Relaxed point defects in Lu2O2Se (P63/mmc)

Each is one defect in a periodic cell, named by the atoms that it adds and removes. Nearby atoms may have rearranged, and its site needn't be the most stable one. Unless it was free, the lattice is the bulk crystal's, which may come from another functional.

N in place of one O atom (Lu72NO71Se36, charge +1), loosely relaxed in r2SCAN+rVV10:
180
Lattice="11.1808 0 0 5.5904 9.6828 0 0 0 26.6583" pbc="T T T"
Se 9.333 3.202 0.003
Se 13.027 3.201 0.004
Se 7.473 6.433 0.003
Se 11.18 6.402 0.021
Se 14.889 6.432 0.003
Se 9.32 9.669 -0.002
Se 13.041 9.67 -0.002
Lu 11.182 2.036 1.869
Lu 3.76 2.172 1.894
Lu 7.422 2.172 1.893
Lu 5.592 5.407 1.914
Lu 7.493 8.573 1.9
Lu 11.183 8.575 1.915
Lu 14.874 8.575 1.899
Lu 9.348 5.313 1.96
Lu 13.017 5.316 1.96
O 5.59 1.046 2.464
O 1.896 1.084 2.48
O 9.287 1.086 2.479
O 3.732 4.328 2.485
O 7.45 4.328 2.485
O 9.343 7.469 2.487
O 13.022 7.471 2.486
O 5.591 7.565 2.47
O 11.182 4.073 2.616
O 3.812 2.213 4.137
O 7.367 2.213 4.136
O 7.514 8.564 4.134
O 14.849 8.566 4.133
O 9.35 5.333 4.199
O 13.013 5.336 4.199
O 5.591 5.435 4.162
O 11.181 8.6 4.167
Lu 2.088 1.008 4.665
Lu 9.093 1.011 4.663
Lu 5.589 1.076 4.71
N 11.184 1.725 4.701
Lu 3.745 4.34 4.726
Lu 7.435 4.339 4.727
Lu 9.348 7.483 4.721
Lu 13.014 7.486 4.721
Lu 5.591 7.588 4.677
Lu 11.181 4.199 4.842
Se 11.176 0.445 6.307
Se 3.746 0.001 6.669
Se 7.435 0.003 6.668
Se 1.938 3.262 6.704
Se 5.59 3.256 6.673
Se 9.246 3.264 6.703
Se 3.772 6.532 6.661
Se 7.413 6.529 6.661
Se 11.183 6.454 6.678
Lu 1.89 1.142 8.615
Lu 5.589 1.092 8.616
Lu 9.29 1.145 8.615
Lu 3.73 4.326 8.621
Lu 7.453 4.326 8.621
Lu 11.181 4.327 8.616
Lu 9.304 7.555 8.601
Lu 13.059 7.556 8.601
Lu 5.591 7.49 8.654
O 11.181 2.164 9.149
O 7.387 8.67 9.097
O 14.976 8.672 9.097
O 3.741 2.172 9.171
O 7.44 2.172 9.17
O 5.591 5.394 9.182
O 9.312 5.413 9.16
O 13.051 5.413 9.161
O 11.182 8.614 9.15
O 1.869 1.105 10.834
O 5.591 1.088 10.844
O 9.313 1.106 10.834
O 3.728 4.319 10.85
O 7.456 4.32 10.849
O 11.182 4.327 10.835
O 5.591 7.537 10.845
O 9.289 7.572 10.819
O 13.075 7.572 10.818
Lu 3.732 2.17 11.421
Lu 7.453 2.171 11.42
Lu 11.183 2.181 11.406
Lu 5.592 5.385 11.436
Lu 9.314 5.407 11.405
Lu 13.052 5.406 11.405
Lu 7.447 8.641 11.397
Lu 11.183 8.627 11.397
Lu 14.918 8.641 11.396
Se 3.723 0.011 13.324
Se 7.458 0.012 13.324
Se 11.18 0.015 13.318
Se 5.591 3.239 13.336
Se 9.319 3.244 13.326
Se 13.042 3.243 13.327
Se 7.455 6.475 13.327
Se 11.181 6.472 13.316
Se 14.907 6.474 13.327
Lu 1.865 1.084 15.268
Lu 5.589 1.077 15.27
Lu 9.313 1.084 15.268
Lu 3.722 4.311 15.271
Lu 7.457 4.311 15.27
Lu 11.179 4.306 15.267
Lu 5.589 7.535 15.269
Lu 9.313 7.54 15.267
Lu 13.046 7.54 15.268
O 3.728 2.158 15.817
O 7.451 2.158 15.818
O 11.179 2.154 15.815
O 5.59 5.384 15.817
O 9.32 5.388 15.815
O 13.04 5.388 15.815
O 7.45 8.615 15.816
O 11.179 8.609 15.815
O 14.91 8.616 15.816
O 1.865 1.08 17.503
O 5.589 1.075 17.503
O 9.314 1.08 17.503
O 3.723 4.308 17.503
O 7.456 4.308 17.503
O 11.18 4.302 17.501
O 5.589 7.531 17.503
O 9.313 7.536 17.502
O 13.047 7.536 17.502
Lu 3.729 2.155 18.057
Lu 7.451 2.156 18.058
Lu 11.181 2.151 18.056
Lu 5.59 5.379 18.057
Lu 9.321 5.384 18.055
Lu 13.041 5.384 18.055
Lu 7.451 8.612 18.056
Lu 11.181 8.606 18.056
Lu 14.911 8.612 18.056
Se 1.861 3.224 19.993
Se 5.588 3.222 19.993
Se 9.316 3.224 19.993
Se 7.454 6.45 19.992
Se 3.725 6.451 19.991
Se 11.18 6.451 19.991
Se 5.589 9.68 19.993
Se 9.316 9.678 19.993
Se 13.041 9.678 19.993
Lu 3.73 2.145 21.923
Lu 7.451 2.145 21.924
Lu 11.181 2.139 21.922
Lu 5.59 5.368 21.921
Lu 9.321 5.374 21.922
Lu 13.04 5.374 21.921
Lu 7.451 8.598 21.924
Lu 11.181 8.594 21.927
Lu 14.91 8.599 21.924
O 1.866 1.067 22.481
O 5.589 1.061 22.484
O 9.313 1.067 22.482
O 3.722 4.297 22.48
O 7.457 4.297 22.48
O 11.18 4.29 22.48
O 5.589 7.517 22.481
O 9.314 7.523 22.484
O 13.046 7.523 22.484
O 3.727 2.142 24.169
O 7.452 2.143 24.169
O 11.179 2.133 24.167
O 5.589 5.361 24.166
O 9.322 5.367 24.166
O 13.037 5.367 24.166
O 7.45 8.593 24.168
O 11.18 8.586 24.175
O 14.909 8.593 24.168
Lu 1.865 1.061 24.708
Lu 5.589 1.059 24.71
Lu 9.312 1.061 24.709
Lu 3.718 4.294 24.707
Lu 7.46 4.295 24.708
Lu 11.179 4.285 24.71
Lu 5.588 7.505 24.71
Lu 9.312 7.517 24.717
Lu 13.046 7.516 24.717
Se 5.589 3.232 26.646
Se 5.592 9.647 26.648

N in place of one O atom (Lu72NO71Se36, atomic moments summing to 0.7 μB), relaxed in r2SCAN+rVV10:
180
Lattice="11.1808 0 0 5.5904 9.6828 0 0 0 26.6583" pbc="T T T"
Lu 3.731 2.149 1.924
Lu 7.451 2.149 1.925
Lu 5.591 5.378 1.923
Lu 9.316 5.382 1.922
Lu 13.044 5.381 1.921
Lu 7.455 8.604 1.923
Lu 11.182 8.606 1.921
Lu 14.905 8.606 1.923
Lu 11.181 2.151 1.991
O 11.18 4.358 2.448
O 1.915 1.046 2.451
O 9.268 1.048 2.45
O 5.59 1.066 2.476
O 3.732 4.307 2.473
O 7.449 4.305 2.474
O 5.589 7.524 2.473
O 9.323 7.534 2.475
O 13.038 7.533 2.475
N 11.184 2.147 4.173
O 3.743 2.165 4.167
O 7.44 2.161 4.169
O 5.59 5.378 4.172
O 9.299 5.382 4.167
O 13.06 5.382 4.165
O 7.448 8.583 4.167
O 11.18 8.603 4.17
O 14.91 8.588 4.168
Lu 1.837 1.09 4.689
Lu 5.59 1.077 4.707
Lu 9.355 1.096 4.694
Lu 3.723 4.301 4.705
Lu 7.459 4.301 4.705
Lu 11.181 4.264 4.69
Lu 5.589 7.535 4.706
Lu 9.314 7.526 4.707
Lu 13.047 7.526 4.706
Se 1.865 3.222 6.692
Se 5.582 3.219 6.676
Se 9.294 3.221 6.694
Se 7.443 6.445 6.676
Se 11.17 6.445 6.673
Se 14.897 6.446 6.675
Se 5.579 9.659 6.696
Se 9.307 9.671 6.673
Se 13.031 9.672 6.671
Lu 1.866 1.075 8.618
Lu 5.59 1.073 8.623
Lu 9.32 1.076 8.621
Lu 3.726 4.306 8.625
Lu 7.458 4.304 8.624
Lu 11.182 4.304 8.618
Lu 5.591 7.533 8.624
Lu 9.322 7.532 8.621
Lu 13.043 7.53 8.624
O 7.45 2.148 9.172
O 3.731 2.151 9.171
O 11.182 2.151 9.171
O 5.59 5.379 9.17
O 9.318 5.383 9.172
O 13.044 5.382 9.173
O 7.458 8.603 9.172
O 11.183 8.607 9.173
O 14.903 8.604 9.173
O 1.866 1.076 10.854
O 5.591 1.075 10.856
O 9.319 1.077 10.855
O 3.728 4.304 10.856
O 7.457 4.304 10.855
O 11.182 4.304 10.854
O 5.592 7.533 10.856
O 9.321 7.533 10.856
O 13.045 7.531 10.858
Lu 3.729 2.153 11.41
Lu 7.456 2.152 11.41
Lu 11.184 2.152 11.41
Lu 5.594 5.38 11.41
Lu 9.32 5.381 11.411
Lu 13.046 5.38 11.413
Lu 7.457 8.608 11.411
Lu 11.184 8.609 11.414
Lu 14.91 8.609 11.413
Se 0.001 0 13.339
Se 3.728 0.001 13.338
Se 7.454 0.001 13.339
Se 1.865 3.228 13.338
Se 5.591 3.228 13.337
Se 9.318 3.228 13.337
Se 3.728 6.455 13.337
Se 7.455 6.455 13.337
Se 11.182 6.455 13.339
Lu 1.862 1.076 15.27
Lu 5.591 1.076 15.27
Lu 9.317 1.075 15.269
Lu 3.726 4.303 15.269
Lu 7.453 4.304 15.269
Lu 11.181 4.303 15.269
Lu 5.59 7.531 15.269
Lu 9.316 7.53 15.269
Lu 13.043 7.531 15.269
O 3.727 2.151 15.821
O 7.455 2.152 15.821
O 11.18 2.152 15.821
O 5.59 5.38 15.821
O 9.317 5.379 15.821
O 13.045 5.38 15.821
O 7.454 8.607 15.821
O 11.18 8.607 15.821
O 14.908 8.607 15.821
O 1.863 1.077 17.505
O 5.591 1.077 17.504
O 9.318 1.076 17.505
O 3.727 4.304 17.504
O 7.454 4.305 17.504
O 11.182 4.304 17.504
O 5.591 7.533 17.504
O 9.317 7.531 17.504
O 13.044 7.532 17.504
Lu 3.728 2.153 18.058
Lu 7.456 2.154 18.058
Lu 11.181 2.153 18.058
Lu 5.591 5.382 18.058
Lu 9.318 5.38 18.058
Lu 13.046 5.381 18.058
Lu 7.455 8.609 18.058
Lu 11.181 8.609 18.057
Lu 14.909 8.608 18.058
Se 0 0.001 19.99
Se 3.727 0.002 19.989
Se 7.455 0.001 19.99
Se 1.864 3.229 19.99
Se 5.591 3.229 19.989
Se 9.318 3.229 19.99
Se 3.728 6.456 19.99
Se 7.454 6.456 19.99
Se 11.181 6.456 19.989
Lu 3.727 2.154 21.927
Lu 7.458 2.155 21.927
Lu 11.182 2.155 21.929
Lu 5.592 5.383 21.928
Lu 9.319 5.38 21.927
Lu 13.046 5.382 21.927
Lu 7.455 8.611 21.927
Lu 11.181 8.61 21.923
Lu 14.91 8.61 21.927
O 1.863 1.079 22.476
O 5.592 1.079 22.472
O 9.319 1.078 22.477
O 3.728 4.305 22.475
O 7.455 4.306 22.476
O 11.183 4.305 22.477
O 5.592 7.534 22.476
O 9.317 7.532 22.473
O 13.045 7.534 22.473
O 3.727 2.153 24.159
O 7.455 2.155 24.159
O 11.181 2.154 24.162
O 5.59 5.382 24.161
O 9.318 5.38 24.159
O 13.045 5.381 24.16
O 7.455 8.61 24.159
O 11.18 8.609 24.152
O 14.909 8.609 24.16
Lu 1.862 1.078 24.719
Lu 5.592 1.076 24.711
Lu 9.319 1.078 24.72
Lu 3.726 4.304 24.716
Lu 7.456 4.305 24.716
Lu 11.182 4.304 24.72
Lu 5.592 7.536 24.716
Lu 9.319 7.532 24.712
Lu 13.042 7.534 24.712
Se 0 0.001 26.648
Se 5.592 3.229 26.643
Se 9.316 3.229 26.65
Se 13.043 3.227 26.65
Se 3.728 6.455 26.643
Se 7.453 6.455 26.642
Se 11.181 6.463 26.636
Se 9.323 9.68 26.635
Se 13.038 9.68 26.635
